Relaxed point defects in Y2HfO5 (Pnma)

Each is one defect in a periodic cell, named by the atoms that it adds and removes. Nearby atoms may have rearranged, and its site needn't be the most stable one. Unless it was free, the lattice is the bulk crystal's, which may come from another functional.

O in place of one Y atom (Hf16O81Y31, charge -5), loosely relaxed in r2SCAN:
128
Lattice="7.4844 -7.4606 0 7.4844 7.4606 0 0 0 15.6962" pbc="T T T"
O 8.59 -0.943 0.004
O 8.59 2.812 0.007
O 4.263 -0.902 0.528
O 4.247 2.766 0.537
O 11.783 -0.934 0.602
O 11.75 2.804 0.626
Hf 4.613 -2.763 1.086
Hf 12.093 -2.831 1.083
Hf 4.667 0.933 1.106
Hf 12.18 0.934 1.115
Y 8.106 -2.788 1.426
Y 8.187 0.933 1.416
Y 8.093 4.655 1.429
O 2.965 -2.796 2.319
O 10.447 -2.771 2.305
O 10.372 0.928 2.314
O 5.9 -2.66 2.584
O 3.27 0.921 2.563
O 6.067 0.933 2.569
O 5.899 4.507 2.577
O 8.201 -0.899 2.802
O 13.152 0.937 2.843
O 8.206 2.767 2.803
O 8.152 -4.174 3.015
O 8.138 6.047 3.018
Y 10.205 -0.97 3.64
Y 10.211 2.834 3.632
Y 10.007 -4.864 3.798
Y 2.529 -0.766 3.792
Y 6.372 -0.98 4.011
Y 6.372 2.842 4.011
Y 6.53 -4.873 4.186
Y 14.013 -0.699 4.195
O 8.216 -6.511 4.356
O 4.446 -1.032 4.973
O 11.926 -0.953 4.992
O 11.924 2.825 4.992
O 4.442 2.886 4.973
O 9.728 -2.722 5.196
O 9.691 0.936 5.152
O 9.724 4.589 5.193
O 6.719 0.928 5.408
O 6.71 -2.761 5.463
O 2.747 0.919 5.459
O 6.704 4.623 5.462
O 13.885 0.942 5.867
Y 4.388 -2.804 6.33
Y 11.874 -2.791 6.324
Y 11.795 0.937 6.368
Hf 0.989 0.935 6.512
Y 4.595 0.93 6.501
Hf 8.388 -2.778 6.669
Hf 8.376 0.934 6.653
Hf 8.384 4.644 6.667
O 8.091 -4.679 7.113
O 8.073 6.547 7.098
O 8.129 -0.91 7.299
O 8.118 2.776 7.292
O 4.811 -4.679 7.799
O 4.832 -0.998 7.774
O 12.295 -0.913 7.796
O 4.833 2.864 7.773
O 10.118 -2.803 7.906
O 10.079 0.938 7.913
O 10.112 4.671 7.906
O 2.63 0.933 7.994
O 6.705 0.933 8.326
O 6.925 -2.798 8.43
O 6.929 4.666 8.436
O 7.061 -6.526 8.659
Hf 6.553 -4.67 8.925
Hf 14.036 -0.922 8.921
Hf 6.555 -0.941 8.96
Hf 6.555 2.807 8.958
Y 3.059 -0.93 9.231
Y 10.524 -0.939 9.22
Y 3.056 2.798 9.228
Y 10.528 2.807 9.226
O 8.279 -4.59 10.186
O 8.225 -0.893 10.229
O 8.225 2.757 10.229
O 8.282 6.46 10.182
O 5.303 -4.639 10.495
O 5.256 -0.955 10.492
O 12.791 -0.954 10.495
O 5.257 2.823 10.491
O 10.547 0.933 10.636
O 3.044 -2.84 10.669
O 10.527 -2.752 10.666
O 3.054 0.935 10.67
Y 1.047 0.933 11.473
Y 8.544 -2.817 11.568
Y 8.583 0.933 11.598
Y 8.542 4.687 11.566
Y 12.344 0.934 11.903
Y 4.774 -2.812 12.012
Y 4.793 0.934 11.972
Y 4.777 4.681 12.004
O 6.832 -6.529 12.823
O 6.781 -2.824 12.841
O 6.8 0.934 12.826
O 6.781 4.696 12.841
O 9.062 -4.685 12.9
O 1.582 -0.908 12.897
O 8.995 -0.933 12.994
O 8.993 2.8 12.996
O 4.57 -0.913 13.25
O 11.967 -0.852 13.229
O 11.968 2.719 13.232
O 4.57 2.784 13.25
Y 6.799 -0.944 14.249
Y 6.805 2.813 14.247
Y 6.825 -4.692 14.325
Y 6.809 6.561 14.336
Hf 10.273 -4.654 14.525
Hf 2.785 -0.941 14.525
Hf 10.308 -0.924 14.542
Hf 10.307 2.792 14.545
O 3.366 -2.811 14.83
O 10.845 -2.782 14.835
O 3.166 0.932 14.924
O 10.613 0.934 15.075
O 13.718 0.944 15.5
O 8.605 -4.372 15.584
O 6.332 -2.779 15.571
O 6.403 0.936 15.57
O 6.332 4.638 15.569
O 8.601 6.238 15.584

O in place of one Y atom (Hf16O81Y31, charge -2, atomic moments summing to 0.9 μB), loosely relaxed in r2SCAN:
128
Lattice="7.4844 -7.4606 0 7.4844 7.4606 0 0 0 15.6962" pbc="T T T"
O 8.585 2.816 0.047
O 1.124 -0.948 0.15
O 8.62 -0.928 0.062
O 8.586 -4.617 0.165
O 4.434 2.807 0.547
O 12.061 2.806 0.482
O 4.426 -0.927 0.567
O 11.927 -0.912 0.552
Hf 4.694 -2.798 1.137
Hf 4.667 0.944 1.132
Hf 12.227 0.947 1.112
Hf 4.693 4.678 1.114
Y 8.218 -6.524 1.415
Y 8.265 0.946 1.372
Y 8.202 4.65 1.432
Y 8.204 -2.758 1.457
O 3.063 -2.821 2.423
O 10.528 -2.779 2.401
O 3.032 0.941 2.426
O 10.587 0.967 2.438
O 13.539 0.938 2.632
O 6.009 4.659 2.647
O 6.02 -2.777 2.663
O 5.948 0.936 2.678
O 8.233 -0.875 2.823
O 8.227 2.769 2.811
O 8.225 -4.646 2.863
O 8.231 6.522 2.85
Y 10.184 -4.639 3.786
Y 2.701 -0.948 3.793
Y 10.202 -0.927 3.78
Y 10.182 2.814 3.805
Y 6.439 -4.638 4.111
Y 13.939 -0.951 4.117
Y 6.43 -0.904 4.086
Y 6.419 2.78 4.068
O 11.969 -0.978 5.037
O 9.633 -2.774 5.097
O 4.473 -0.952 5.076
O 4.467 2.812 5.072
O 11.96 2.862 5.062
O 9.594 4.661 5.083
O 2.216 0.933 5.183
O 9.734 0.934 5.223
O 6.689 -6.515 5.417
O 6.768 -2.741 5.391
O 6.775 0.944 5.432
O 6.752 4.596 5.385
Y 11.867 0.934 6.434
Y 4.341 0.931 6.481
Y 4.647 -2.771 6.609
Y 12.11 -2.827 6.587
Hf 8.346 -6.526 6.705
Hf 8.443 -2.777 6.682
Hf 8.425 4.647 6.681
Hf 8.38 0.932 6.76
O 7.979 6.502 7.134
O 8.014 -4.631 7.167
O 8.118 -0.942 7.33
O 8.159 2.807 7.357
O 4.77 -4.75 7.814
O 12.261 -0.85 7.768
O 4.738 2.687 7.849
O 10.162 4.678 7.832
O 10.163 -2.801 7.854
O 4.749 -0.826 7.853
O 2.533 0.922 7.884
O 10.094 0.918 7.931
O 6.535 -2.77 8.176
O 6.526 4.626 8.151
O 6.819 0.935 8.407
O 6.93 -6.532 8.479
Hf 6.555 6.493 8.944
Hf 6.584 -4.637 8.964
Hf 6.523 -0.937 8.979
Hf 6.507 2.804 8.977
Y 10.52 -0.956 9.248
Y 10.46 2.812 9.21
Y 2.923 -0.887 9.328
Y 2.918 2.745 9.341
O 8.22 -4.247 10.025
O 8.208 6.062 9.972
O 8.205 -0.917 10.226
O 8.195 2.777 10.223
O 12.672 -1 10.439
O 5.314 -4.635 10.529
O 5.293 -0.976 10.561
O 3.083 0.924 10.56
O 5.282 2.85 10.557
O 3.031 -2.851 10.654
O 10.497 -2.775 10.684
O 10.537 0.95 10.683
Y 8.528 -2.787 11.635
Y 8.527 0.933 11.592
Y 8.536 4.641 11.62
Y 12.361 0.969 11.809
Y 4.789 -2.781 11.927
O 14.568 0.2 11.892
Y 4.704 0.938 11.931
Y 4.779 4.674 11.934
O 6.72 -2.716 12.91
O 6.74 0.944 12.865
O 6.725 4.578 12.887
O 7.112 -6.45 12.974
O 9.024 -0.852 13.048
O 9.02 2.723 13.039
O 8.908 -4.323 13.223
O 1.519 -1.351 13.231
O 4.465 -0.919 13.313
O 12.027 -0.823 13.28
O 11.996 2.748 13.276
O 4.427 2.787 13.291
Y 6.823 -0.888 14.278
Y 6.791 2.773 14.281
Y 6.948 6.412 14.294
Y 6.85 -4.506 14.379
Hf 10.337 2.793 14.549
Hf 10.286 -4.624 14.583
Hf 2.851 -0.971 14.612
Hf 10.359 -0.892 14.559
O 10.67 -2.756 15.134
O 3.15 -2.837 15.231
O 3.044 0.941 15.16
O 10.554 0.961 15.251
O 13.957 0.912 15.571
O 6.452 4.66 15.643
O 6.464 -2.72 15.666
O 6.441 0.934 15.661

O in place of one Y atom (Hf16O81Y31, charge -4, atomic moments summing to 0.9 μB), loosely relaxed in r2SCAN:
128
Lattice="7.4844 -7.4606 0 7.4844 7.4606 0 0 0 15.6962" pbc="T T T"
O 8.585 -0.954 0.008
O 8.583 2.821 0.01
O 4.266 -0.912 0.565
O 4.27 2.777 0.559
O 11.691 -0.935 0.679
O 11.682 2.801 0.684
Hf 4.629 -2.779 1.086
Hf 12.113 -2.816 1.087
Hf 4.67 0.933 1.107
Hf 12.17 0.933 1.112
Y 8.097 -2.817 1.419
Y 8.177 0.933 1.409
Y 8.094 4.684 1.424
O 10.345 0.931 2.325
O 2.982 -2.761 2.351
O 10.469 -2.833 2.352
O 5.909 -2.725 2.616
O 3.272 0.934 2.566
O 6.081 0.932 2.571
O 5.913 4.586 2.613
O 8.2 -0.931 2.791
O 13.135 0.934 2.844
O 8.2 2.795 2.793
O 8.169 -4.276 2.967
O 8.168 6.148 2.973
Y 10.207 -0.96 3.616
Y 10.207 2.825 3.613
Y 10.092 -4.749 3.727
Y 2.614 -0.852 3.723
Y 6.398 -0.975 4.024
Y 6.396 2.84 4.023
Y 6.471 -4.787 4.12
Y 13.959 -0.797 4.128
O 7.995 -6.515 4.568
O 4.467 -1.012 4.986
O 11.903 -0.965 4.996
O 11.901 2.834 4.996
O 4.464 2.876 4.986
O 9.733 -2.747 5.185
O 9.691 0.933 5.155
O 9.732 4.615 5.184
O 2.64 0.927 5.347
O 6.72 -2.783 5.443
O 6.713 0.932 5.4
O 6.717 4.646 5.442
O 13.881 0.936 5.812
Y 11.878 -2.792 6.35
Y 4.392 -2.802 6.351
Y 4.518 0.932 6.435
Y 11.753 0.935 6.352
Hf 0.998 0.934 6.607
Hf 8.397 -2.785 6.666
Hf 8.358 0.934 6.659
Hf 8.396 4.652 6.664
O 8.075 6.538 7.142
O 8.086 -4.67 7.153
O 8.108 -0.92 7.271
O 8.103 2.787 7.267
O 4.814 -4.698 7.787
O 4.827 -0.975 7.769
O 12.298 -0.894 7.786
O 4.828 2.842 7.768
O 10.124 -2.794 7.902
O 2.655 0.934 7.948
O 10.072 0.936 7.907
O 10.122 4.661 7.902
O 6.747 0.934 8.338
O 6.897 -2.798 8.416
O 6.898 4.666 8.417
O 7.06 -6.526 8.592
Hf 6.558 -4.668 8.928
Hf 6.558 6.536 8.926
Hf 6.554 -0.938 8.953
Hf 6.555 2.806 8.952
Y 3.079 -0.94 9.237
Y 10.542 -0.936 9.236
Y 3.077 2.807 9.235
Y 10.544 2.804 9.238
O 8.271 -4.603 10.191
O 8.228 -0.901 10.224
O 8.229 2.768 10.224
O 8.272 6.471 10.189
O 5.293 -4.651 10.491
O 5.256 -0.953 10.489
O 12.78 -0.942 10.49
O 5.257 2.821 10.488
O 3.064 0.933 10.641
O 10.547 0.933 10.641
O 3.051 -2.831 10.665
O 10.535 -2.761 10.663
Y 1.068 0.933 11.493
Y 8.549 -2.816 11.564
Y 8.58 0.934 11.592
Y 8.548 4.685 11.565
Y 12.331 0.933 11.929
Y 4.784 -2.816 12.009
Y 4.796 0.934 11.973
Y 4.786 4.683 12.004
O 6.836 -6.527 12.82
O 6.791 -2.832 12.848
O 6.803 0.935 12.827
O 6.791 4.699 12.848
O 9.081 -4.691 12.906
O 1.6 -0.902 12.904
O 8.996 -0.939 12.995
O 8.997 2.806 12.996
O 11.98 -0.865 13.246
O 11.98 2.731 13.247
O 4.583 -0.919 13.255
O 4.58 2.789 13.252
Y 6.807 -0.942 14.245
Y 6.806 2.81 14.248
Y 6.842 -4.701 14.313
Y 6.838 6.568 14.315
Hf 10.292 -4.656 14.533
Hf 2.806 -0.939 14.535
Hf 10.302 -0.928 14.548
Hf 10.301 2.795 14.55
O 3.378 -2.812 14.854
O 10.857 -2.782 14.86
O 3.203 0.933 14.938
O 10.625 0.933 15.05
O 13.692 0.936 15.496
O 8.615 -4.38 15.578
O 6.333 -2.797 15.587
O 6.404 0.932 15.57
O 6.334 4.664 15.586
O 8.614 6.244 15.578

O in place of one Hf atom (Hf15O81Y32, charge -2), loosely relaxed in r2SCAN:
128
Lattice="7.4844 -7.4606 0 7.4844 7.4606 0 0 0 15.6962" pbc="T T T"
O 8.552 -0.937 0.045
O 8.576 -4.669 0.066
O 1.091 -0.939 0.055
O 8.571 2.816 0.054
O 4.5 -0.938 0.464
O 11.961 -0.932 0.471
O 4.435 2.804 0.521
O 11.938 2.797 0.485
Hf 4.687 -2.799 1.128
Hf 4.693 0.929 1.12
Hf 12.167 0.932 1.103
Hf 4.69 4.671 1.138
Y 8.208 -6.536 1.407
Y 8.189 -2.805 1.418
Y 8.218 0.938 1.394
Y 8.199 4.677 1.429
O 2.999 0.911 2.268
O 3.046 -2.82 2.383
O 10.529 -2.743 2.384
O 10.551 0.933 2.415
O 6.018 -2.78 2.631
O 13.499 0.932 2.593
O 5.978 0.938 2.67
O 6.015 4.64 2.652
O 8.241 -4.669 2.814
O 8.231 -0.925 2.791
O 8.244 2.799 2.805
O 8.231 6.532 2.827
Y 10.218 -4.692 3.784
Y 2.717 -0.861 3.809
Y 10.175 -0.924 3.799
Y 10.196 2.803 3.812
Y 6.449 -4.762 4.112
Y 6.479 -0.96 4.098
Y 13.915 -0.866 4.109
Y 6.515 2.842 4.144
O 4.545 -1.043 5.013
O 2.688 0.979 4.972
O 4.566 2.932 5.015
O 11.927 -0.969 5.062
O 9.583 0.925 5.105
O 11.951 2.821 5.061
O 9.696 -2.853 5.195
O 9.724 4.703 5.199
O 14.048 0.91 5.342
O 6.779 -2.891 5.411
O 6.705 0.932 5.464
O 6.831 4.779 5.461
Y 4.421 0.936 6.286
Y 11.871 -2.783 6.432
Y 4.522 -2.809 6.477
Y 12.209 0.914 6.584
Hf 8.36 -2.891 6.741
Hf 8.433 0.92 6.727
Hf 8.452 4.721 6.743
O 1.375 0.296 6.97
O 8.058 -0.972 7.23
O 8.125 2.839 7.174
O 8.25 6.622 7.648
O 8.284 -4.62 7.686
O 4.76 -4.622 7.799
O 12.283 -1.059 7.829
O 4.798 -0.81 7.793
O 2.523 0.701 7.792
O 10.12 -2.718 7.875
O 10.131 0.899 7.911
O 4.719 2.733 7.86
O 10.176 4.68 7.925
O 6.603 -2.785 8.243
O 13.846 0.923 8.434
O 6.905 4.708 8.39
O 6.955 0.959 8.486
Hf 6.559 -4.67 8.938
Hf 6.54 -0.928 8.917
Hf 6.518 2.827 8.938
Y 10.107 -4.668 9.037
Hf 13.984 -0.904 9.047
Y 3.098 -0.988 9.293
Y 10.518 -0.968 9.259
Y 10.519 2.788 9.253
O 8.185 -1.005 10.235
O 8.271 2.825 10.193
O 8.084 -4.686 10.372
O 8.097 6.565 10.384
O 5.198 -4.621 10.508
O 12.633 -0.982 10.538
O 5.228 -0.945 10.478
O 10.454 -2.912 10.619
O 2.996 0.976 10.554
O 5.488 2.82 10.629
O 2.979 -2.773 10.696
O 10.47 0.917 10.675
Y 8.483 0.942 11.542
Y 8.482 4.647 11.599
Y 8.528 -2.803 11.654
Y 1.07 0.922 11.676
Y 4.79 -2.816 11.917
Y 12.276 0.942 11.901
Y 4.791 0.97 11.873
Y 4.765 4.623 11.903
O 6.742 -6.533 12.876
O 6.733 -2.792 12.891
O 6.736 0.912 12.865
O 6.723 4.673 12.897
O 1.505 -0.941 13.044
O 8.984 -0.934 13.016
O 8.954 2.782 13.029
O 8.981 -4.658 13.068
O 4.442 -0.915 13.24
O 11.922 -0.92 13.269
O 4.433 2.783 13.265
O 11.923 2.777 13.267
Y 6.783 -4.668 14.317
Y 6.745 -0.928 14.318
Y 6.791 2.801 14.299
Y 6.753 6.52 14.318
Hf 2.824 -0.936 14.559
Hf 10.29 -0.927 14.556
Hf 2.82 2.797 14.592
Hf 10.288 2.792 14.559
O 3.105 -2.804 15.13
O 10.57 -2.788 15.149
O 3.109 0.926 15.128
O 10.525 0.933 15.192
O 6.437 -2.818 15.625
O 13.912 0.937 15.61
O 6.446 0.956 15.633
O 6.433 4.653 15.637

O in place of one Hf atom (Hf15O81Y32, charge -4), loosely relaxed in r2SCAN:
128
Lattice="7.4844 -7.4606 0 7.4844 7.4606 0 0 0 15.6962" pbc="T T T"
O 1.085 -0.961 0.046
O 8.584 -0.931 0.034
O 8.598 2.815 0.028
O 8.565 -4.657 0.065
O 4.41 -0.933 0.505
O 11.905 -0.937 0.523
O 11.936 2.802 0.478
O 4.371 2.795 0.553
Hf 4.663 -2.792 1.111
Hf 12.153 -2.805 1.14
Hf 4.655 0.927 1.124
Hf 12.16 0.934 1.102
Y 8.181 -6.54 1.397
Y 8.173 -2.808 1.407
Y 8.194 0.937 1.371
Y 8.146 4.674 1.416
O 2.966 0.915 2.303
O 2.994 -2.839 2.354
O 10.477 -2.769 2.368
O 10.505 0.949 2.4
O 5.974 -2.771 2.635
O 13.483 0.927 2.592
O 5.932 0.904 2.673
O 5.987 4.644 2.651
O 8.193 -4.668 2.813
O 8.193 -0.923 2.788
O 8.169 2.781 2.791
O 8.194 6.531 2.818
Y 10.15 -0.966 3.747
Y 10.148 -4.749 3.827
Y 2.671 -0.869 3.829
Y 10.117 2.841 3.765
Y 6.393 -4.713 4.093
Y 6.45 -0.951 4.124
Y 13.96 -0.833 4.204
Y 6.45 2.83 4.163
O 4.503 -1.07 5.01
O 11.908 -0.994 4.983
O 2.564 0.919 5.034
O 4.492 2.892 5.02
O 11.863 2.892 4.999
O 9.66 -2.843 5.17
O 9.701 0.912 5.166
O 9.611 4.718 5.167
O 13.859 0.997 5.301
O 6.747 0.916 5.406
O 6.744 -2.9 5.468
O 6.705 4.716 5.477
Y 11.899 0.924 6.337
Y 4.475 -2.819 6.445
Y 11.91 -2.765 6.409
Y 4.337 0.91 6.389
Hf 8.4 0.939 6.735
Hf 8.385 -2.896 6.764
Hf 8.362 4.808 6.768
O 7.963 6.786 7.004
O 8.054 2.871 7.069
O 8.038 -0.97 7.2
O 8.362 -4.659 7.607
O 4.917 -1.008 7.732
O 7.45 -7.022 7.8
O 4.951 -4.832 7.756
O 12.362 -0.859 7.792
O 4.863 2.92 7.789
O 10.169 -2.674 7.855
O 10.088 0.953 7.915
O 10.148 4.682 7.887
O 2.998 0.867 8.029
O 6.911 0.955 8.404
O 6.822 -2.865 8.474
O 7.029 4.715 8.509
Hf 6.712 -4.836 8.89
Hf 6.585 -0.957 8.912
Hf 6.557 2.829 8.927
Hf 14.043 -0.866 9.041
Y 2.76 2.752 9.035
Y 10.586 -0.964 9.273
Y 3.121 -0.872 9.262
Y 10.632 2.83 9.278
O 6.56 -6.528 10.072
O 8.261 -0.925 10.219
O 8.335 2.769 10.165
O 8.349 6.433 10.189
O 8.262 -4.573 10.289
O 5.217 -4.394 10.402
O 12.63 -1.171 10.482
O 5.27 -0.88 10.469
O 10.486 -2.855 10.644
O 10.58 0.943 10.649
O 5.477 2.789 10.596
O 3.018 -2.791 10.702
O 2.989 0.978 10.728
Y 0.945 0.911 11.466
Y 8.574 0.945 11.54
Y 8.519 4.637 11.517
Y 8.544 -2.798 11.588
Y 12.487 0.97 11.7
Y 4.822 -2.786 11.883
Y 4.815 0.963 11.887
Y 4.779 4.605 11.905
O 6.768 -2.763 12.893
O 6.805 0.925 12.862
O 6.766 4.645 12.868
O 6.809 -6.523 12.956
O 1.474 -0.965 13.007
O 9.023 -0.912 13.005
O 9.002 2.778 13.001
O 8.961 -4.617 13.05
O 11.99 2.773 13.224
O 4.476 -0.883 13.264
O 11.995 -0.914 13.262
O 4.475 2.76 13.299
Y 6.791 -4.662 14.288
Y 6.806 -0.921 14.275
Y 6.829 2.799 14.261
Y 6.781 6.52 14.263
Hf 10.284 -4.665 14.548
Hf 2.804 -0.934 14.504
Hf 10.349 -0.921 14.513
Hf 10.345 2.789 14.502
O 3.141 -2.801 15.058
O 10.597 -2.791 15.094
O 3.061 0.924 15.115
O 10.565 0.937 15.157
O 6.419 -2.782 15.631
O 13.901 0.922 15.625
O 6.418 0.952 15.633
O 6.401 4.641 15.627

O in place of one Hf atom (Hf15O81Y32, charge -1, atomic moments summing to 0.9 μB), loosely relaxed in r2SCAN:
128
Lattice="7.4844 -7.4606 0 7.4844 7.4606 0 0 0 15.6962" pbc="T T T"
O 8.549 -0.937 0.042
O 8.567 2.807 0.048
O 8.563 -4.671 0.068
O 1.079 -0.955 0.056
O 4.475 -0.937 0.489
O 11.936 -0.942 0.489
O 4.422 2.793 0.527
O 11.934 2.792 0.484
Hf 4.686 -2.807 1.119
Hf 4.693 0.926 1.138
Hf 12.168 0.926 1.098
Hf 4.682 4.659 1.136
Y 8.206 -6.545 1.404
Y 8.179 -2.808 1.404
Y 8.206 0.932 1.393
Y 8.178 4.659 1.417
O 3.042 -2.831 2.389
O 10.521 -2.783 2.406
O 3.033 0.91 2.375
O 10.55 0.925 2.414
O 6.005 -2.78 2.635
O 13.497 0.919 2.592
O 6.003 0.928 2.667
O 6.004 4.633 2.654
O 8.229 -4.676 2.811
O 8.235 -0.941 2.786
O 8.24 2.795 2.809
O 8.237 6.515 2.829
Y 10.177 -4.661 3.783
Y 2.722 -0.955 3.776
Y 10.177 -0.923 3.791
Y 10.194 2.768 3.802
Y 6.433 -4.762 4.1
Y 6.484 -0.97 4.092
Y 13.924 -0.865 4.111
Y 6.496 2.827 4.121
O 4.539 -1.018 5.016
O 4.527 2.866 5.008
O 11.93 -0.965 5.061
O 2.562 0.911 5.062
O 9.559 0.906 5.086
O 11.943 2.811 5.073
O 9.695 -2.862 5.199
O 9.731 4.688 5.191
O 6.578 -6.543 5.344
O 6.773 -2.894 5.415
O 6.689 0.925 5.474
O 6.813 4.753 5.454
Y 4.486 0.925 6.316
Y 11.864 -2.785 6.418
Y 4.517 -2.809 6.483
Y 12.225 0.916 6.588
Hf 8.354 -2.887 6.746
Hf 8.439 0.906 6.721
Hf 8.447 4.7 6.721
O 1.37 0.491 6.988
O 8.126 2.827 7.149
O 8.05 -0.971 7.242
O 0.802 -0.728 7.444
O 8.301 -4.608 7.703
O 4.763 -4.617 7.809
O 12.307 -1.067 7.827
O 4.782 -0.802 7.806
O 2.513 0.729 7.793
O 4.738 2.759 7.846
O 10.124 -2.698 7.869
O 10.139 0.899 7.898
O 10.151 4.694 7.926
O 6.601 -2.779 8.249
O 13.872 0.931 8.439
O 6.981 4.739 8.372
O 6.923 0.97 8.469
Hf 6.542 -0.922 8.929
Hf 6.54 2.85 8.931
Hf 6.562 -4.659 8.955
Hf 13.994 -0.897 9.049
Y 10.144 -4.614 9.075
Y 3.094 -1 9.33
Y 10.524 -0.958 9.25
Y 10.526 2.789 9.258
O 8.184 -0.991 10.236
O 8.275 2.819 10.185
O 8.171 6.574 10.308
O 8.096 -4.667 10.378
O 5.207 -4.622 10.518
O 12.676 -0.985 10.538
O 5.225 -0.949 10.486
O 3.008 0.993 10.54
O 10.459 -2.891 10.618
O 5.484 2.843 10.607
O 2.989 -2.784 10.698
O 10.485 0.914 10.663
Y 8.501 0.942 11.553
Y 8.489 4.645 11.595
Y 8.528 -2.791 11.665
Y 1.079 0.935 11.669
Y 4.79 -2.816 11.934
Y 12.278 0.947 11.913
Y 4.801 0.975 11.867
Y 4.767 4.621 11.915
O 6.749 -6.538 12.867
O 6.735 -2.79 12.896
O 6.744 0.919 12.86
O 6.729 4.668 12.888
O 1.506 -0.939 13.033
O 8.989 -0.928 13.014
O 8.964 2.79 13.021
O 8.985 -4.662 13.068
O 4.441 -0.896 13.25
O 11.926 -0.928 13.271
O 4.431 2.771 13.269
O 11.931 2.775 13.272
Y 6.779 -4.671 14.318
Y 6.747 -0.923 14.314
Y 6.788 2.795 14.298
Y 6.757 6.514 14.309
Hf 2.817 -0.935 14.562
Hf 10.29 -0.931 14.56
Hf 2.815 2.787 14.6
Hf 10.288 2.791 14.56
O 3.104 -2.803 15.128
O 10.556 -2.797 15.156
O 3.06 0.92 15.19
O 10.531 0.929 15.185
O 6.425 -2.812 15.623
O 13.912 0.924 15.609
O 6.429 0.951 15.635
O 6.414 4.645 15.633

O in place of one Hf atom (Hf15O81Y32, charge -3, atomic moments summing to 0.8 μB), loosely relaxed in r2SCAN:
128
Lattice="7.4844 -7.4606 0 7.4844 7.4606 0 0 0 15.6962" pbc="T T T"
O 1.078 -0.972 0.038
O 8.58 -0.947 0.033
O 8.602 2.836 0.029
O 8.562 -4.639 0.067
O 4.434 -0.927 0.491
O 11.928 -0.933 0.493
O 11.921 2.804 0.479
O 4.364 2.796 0.555
Hf 4.666 -2.786 1.104
Hf 12.148 -2.8 1.123
Hf 4.657 0.929 1.131
Hf 12.161 0.935 1.09
Y 8.203 -6.536 1.386
Y 8.157 -2.807 1.418
Y 8.236 0.934 1.355
Y 8.148 4.677 1.418
O 2.996 -2.827 2.341
O 2.971 0.908 2.311
O 10.481 -2.758 2.366
O 10.516 0.929 2.401
O 5.974 -2.79 2.635
O 13.479 0.938 2.582
O 5.979 4.64 2.645
O 5.91 0.928 2.7
O 8.209 -4.677 2.816
O 8.185 -0.914 2.785
O 8.19 2.774 2.788
O 8.196 6.536 2.813
Y 10.153 2.831 3.734
Y 10.173 -4.731 3.821
Y 10.131 -0.979 3.756
Y 2.672 -0.856 3.823
Y 6.416 -4.743 4.109
Y 6.438 -0.955 4.108
Y 13.899 -0.854 4.113
Y 6.47 2.811 4.149
O 4.499 -1.084 5.019
O 11.88 -1.003 5.01
O 2.616 0.945 5.029
O 4.523 2.931 5.03
O 11.881 2.864 5.01
O 9.658 4.665 5.134
O 9.641 -2.864 5.181
O 9.708 0.907 5.169
O 13.86 0.939 5.301
O 6.749 0.901 5.405
O 6.741 -2.908 5.475
O 6.754 4.788 5.473
Y 11.869 0.927 6.335
Y 4.516 -2.831 6.449
Y 11.919 -2.763 6.431
Y 4.34 0.924 6.398
Hf 8.398 0.903 6.724
Hf 8.431 4.701 6.71
Hf 8.369 -2.934 6.781
O 0.871 -0.616 6.883
O 8.029 2.832 7.068
O 8.043 -0.99 7.206
O 7.468 -7.301 7.509
O 8.285 -4.715 7.641
O 4.906 -0.993 7.746
O 4.947 -4.846 7.774
O 12.36 -0.816 7.834
O 4.855 2.928 7.815
O 10.156 -2.697 7.865
O 10.076 0.95 7.917
O 10.165 4.667 7.878
O 2.974 0.874 8.044
O 6.795 -2.825 8.448
O 6.915 0.974 8.422
O 7.022 4.773 8.39
Hf 6.576 -0.927 8.928
Hf 6.57 2.862 8.918
Hf 6.659 -4.75 8.959
Hf 13.968 -0.906 9.147
Y 2.763 2.755 9.06
Y 10.534 -0.963 9.284
Y 3.139 -0.877 9.272
Y 10.618 2.83 9.286
O 6.563 -6.53 9.976
O 8.255 -0.917 10.228
O 8.335 2.808 10.157
O 8.311 6.427 10.18
O 8.235 -4.545 10.332
O 5.189 -4.393 10.443
O 12.592 -1.185 10.531
O 5.259 -0.876 10.478
O 5.486 2.82 10.591
O 10.475 -2.858 10.657
O 3.015 -2.775 10.705
O 10.569 0.945 10.651
O 2.979 0.989 10.724
Y 0.946 0.926 11.478
Y 8.541 -2.778 11.624
Y 8.562 0.959 11.554
Y 8.53 4.645 11.558
Y 12.466 0.984 11.723
Y 4.796 -2.765 11.925
Y 4.813 0.973 11.887
Y 4.751 4.585 11.951
O 6.796 -6.525 12.935
O 6.752 -2.752 12.903
O 6.799 0.933 12.868
O 6.752 4.657 12.876
O 1.478 -0.948 12.998
O 9.018 -0.891 13.007
O 8.999 2.787 13.004
O 8.958 -4.625 13.057
O 11.982 2.755 13.226
O 4.47 -0.856 13.262
O 11.984 -0.885 13.257
O 4.47 2.744 13.305
Y 6.794 -4.659 14.284
Y 6.788 -0.912 14.296
Y 6.828 2.802 14.272
Y 6.763 6.526 14.274
Hf 2.796 -0.921 14.509
Hf 10.344 -0.912 14.515
Hf 10.343 2.792 14.51
Hf 10.278 -4.67 14.561
O 3.167 -2.792 15.022
O 10.62 -2.789 15.062
O 3.032 0.926 15.156
O 10.527 0.94 15.191
O 6.42 -2.79 15.632
O 13.909 0.936 15.618
O 6.401 4.636 15.629
O 6.435 0.964 15.651
